Relaxed point defects in Ba2IrO5 (Pnma)

Each is one defect in a periodic cell, named by the atoms that it adds and removes. Nearby atoms may have rearranged, and its site needn't be the most stable one. Unless it was free, the lattice is the bulk crystal's, which may come from another functional.

One Ir vacancy (Ba32Ir15O80, net moment 1 μB), relaxed in r2SCAN:
127
Lattice="-7.348 -11.3686 0 0 -22.7372 0 7.348 0 11.5526" pbc="T T T"
O -0.006 -14.203 0.002
O -0.007 -11.365 0.009
O -0.006 -8.529 0.008
O -0.006 -5.691 0.002
Ir -6.128 -29.848 0.705
Ir -6.115 -24.166 0.747
Ir -6.115 -18.466 0.746
Ir -6.128 -12.783 0.705
O -2.305 -21.316 0.828
Ba -2.498 -24.147 0.873
Ba -2.498 -18.485 0.873
O -2.144 -26.989 1.018
O -2.144 -15.642 1.018
Ba -2.488 -12.769 0.967
O -2.161 -9.947 1.035
Ba -2.488 -7.125 0.966
O -5.039 -31.225 1.311
O -4.996 -28.5 1.334
O -4.996 -14.131 1.334
O -5.039 -11.406 1.311
O -5.005 -25.535 1.36
O -5.014 -22.791 1.384
O -5.014 -19.84 1.384
O -5.005 -17.096 1.36
O 0.175 -24.164 2.27
O 0.175 -18.467 2.27
O 0.181 -12.795 2.303
O 0.181 -7.099 2.302
Ba 0.035 -21.316 2.374
Ba 0.13 -15.677 2.48
Ba 0.085 -9.947 2.475
Ba 0.13 -4.217 2.48
Ba -3.546 -27.019 3.314
Ba -3.59 -21.316 3.299
Ba -3.546 -15.612 3.314
O -3.479 -29.859 3.509
O -3.509 -24.176 3.469
O -3.509 -18.456 3.469
O -3.48 -12.772 3.509
Ba -3.642 -9.947 3.476
O -1.295 -28.444 4.358
O -1.325 -25.506 4.386
O -1.369 -22.778 4.365
O 1.403 -21.315 4.416
O -1.369 -19.854 4.365
O -1.326 -17.125 4.386
O -1.295 -14.187 4.358
O -1.279 -11.434 4.398
O -1.279 -8.46 4.398
O 1.554 -15.669 4.776
O 1.501 -9.947 4.785
O 1.554 -4.224 4.776
Ba 1.279 -23.917 4.86
Ba 1.28 -18.714 4.861
Ba 1.219 -12.82 4.869
Ba 1.219 -7.074 4.869
Ir -2.433 -24.155 5.016
Ir -2.433 -18.476 5.016
Ir -2.37 -29.843 5.05
Ir -2.37 -12.789 5.05
O -3.556 -28.356 5.778
O -3.683 -22.735 5.753
O -3.683 -19.897 5.753
O -3.556 -14.275 5.778
O 3.678 -14.196 5.79
O 3.677 -5.699 5.79
O -3.509 -31.08 5.893
O -3.509 -11.551 5.893
Ir 2.466 -15.665 6.502
Ir 2.443 -9.947 6.508
Ir 2.466 -4.229 6.502
Ba -1.124 -26.958 6.642
Ba -1.28 -21.316 6.648
Ba -1.124 -15.673 6.641
O -1.38 -29.767 6.748
O -1.38 -12.864 6.748
Ba -1.112 -9.947 6.655
O -1.491 -24.113 6.759
O -1.491 -18.518 6.759
O 1.41 -25.533 7.12
O 1.41 -17.098 7.12
O 1.337 -14.326 7.154
O 1.352 -11.322 7.153
O 1.352 -8.572 7.153
O 1.337 -5.568 7.153
O 1.408 -22.448 7.4
O 1.408 -20.182 7.4
O 2.085 -21.315 7.681
O 3.533 -9.947 8.047
O 3.512 -15.635 8.08
O 3.512 -4.259 8.08
Ba 3.62 -24.275 8.223
Ba 3.62 -18.357 8.223
Ba 3.566 -12.808 8.226
Ba 3.566 -7.086 8.226
Ba -0.112 -29.808 9.064
Ba -0.112 -12.823 9.065
Ba -0.155 -24.165 9.152
Ba -0.155 -18.467 9.152
O -0.144 -9.947 9.213
O -0.212 -26.964 9.252
O -0.251 -21.316 9.266
O -0.212 -15.667 9.252
O 4.957 -22.656 9.978
O 4.957 -19.975 9.978
O 4.991 -16.993 10.197
O 4.978 -14.251 10.22
O 4.964 -11.322 10.224
O 4.965 -8.572 10.223
O 4.977 -5.643 10.22
O 4.991 -2.901 10.197
O 2.146 -24.143 10.55
O 2.146 -18.489 10.55
O 2.117 -12.779 10.508
O 2.117 -7.115 10.508
Ba 2.45 -27.011 10.629
Ba 2.45 -15.621 10.629
Ba 2.454 -9.947 10.588
Ba 2.455 -21.316 10.737
Ir 6.062 -21.316 10.706
Ir 6.093 -15.621 10.827
Ir 6.068 -9.947 10.842
Ir 6.093 -4.273 10.827
O 0.003 -28.402 11.53
O 7.247 -22.757 11.51
O 7.247 -19.874 11.51
O 0.003 -14.229 11.53

One interstitial He atom (Ba16HeIr8O40), relaxed in r2SCAN with the lattice free:
65
Lattice="7.3667 -0.0091 11.5954 -0.0082 5.6849 -11.5946 -0.0002 0.0037 23.191" pbc="T T T"
Ba 0.984 4.345 -6.552
O 2.11 4.277 -1.055
Ir 1.233 4.28 0.704
Ba 4.878 4.265 0.91
O 2.342 2.907 1.317
O 2.342 5.654 1.314
O 0.196 4.282 2.28
Ba 0.133 1.425 2.423
Ba 3.769 1.409 3.303
O 3.803 4.28 3.475
O 5.978 2.902 4.37
O 5.98 5.644 4.375
O 1.483 1.416 4.814
Ba 1.151 4.274 4.888
Ir 4.878 4.268 5.022
O 3.656 0.011 5.76
O 3.653 2.857 5.761
Ir 2.439 1.439 6.533
O 5.854 4.271 6.74
O 1.351 0.088 7.241
O 1.345 2.807 7.184
O 3.555 1.45 8.052
Ba 3.554 4.291 8.245
Ba 7.201 4.265 9.132
O 7.124 1.426 9.274
O 4.972 0.057 10.234
O 4.976 2.792 10.227
O 2.078 4.323 10.466
Ba 2.423 1.421 10.57
Ir 6.087 1.424 10.85
O 7.333 0.011 11.581
O 7.344 2.851 11.571
Ir 1.242 4.283 12.249
Ba 4.888 4.268 12.486
O 5.224 1.423 12.617
O 2.405 2.913 12.737
O 2.358 5.647 12.867
O 0.24 4.27 13.852
Ba 0.108 1.425 14.028
He 2.03 3.133 14.844
Ba 3.825 1.384 14.909
O 3.956 4.333 15.018
O 6.018 2.899 16.022
O 6.046 5.648 16.049
O 1.467 1.377 16.419
Ir 4.906 4.279 16.626
O 3.61 2.869 17.3
O 3.677 0.014 17.374
Ir 2.42 1.438 18.113
Ba 6.116 1.448 18.303
O 5.791 4.256 18.389
O 1.356 0.062 18.8
O 1.32 2.795 18.79
O 3.54 1.467 19.637
Ba 3.542 4.273 19.839
Ba 7.195 4.281 20.698
O 7.119 1.434 20.861
O 4.981 0.065 21.815
O 4.968 2.8 21.83
Ba 2.436 1.443 22.199
Ir 6.088 1.435 22.439
O 7.351 0.011 23.161
O 7.337 2.856 23.153
O 5.219 1.432 24.203
Ba 6.141 1.423 29.89
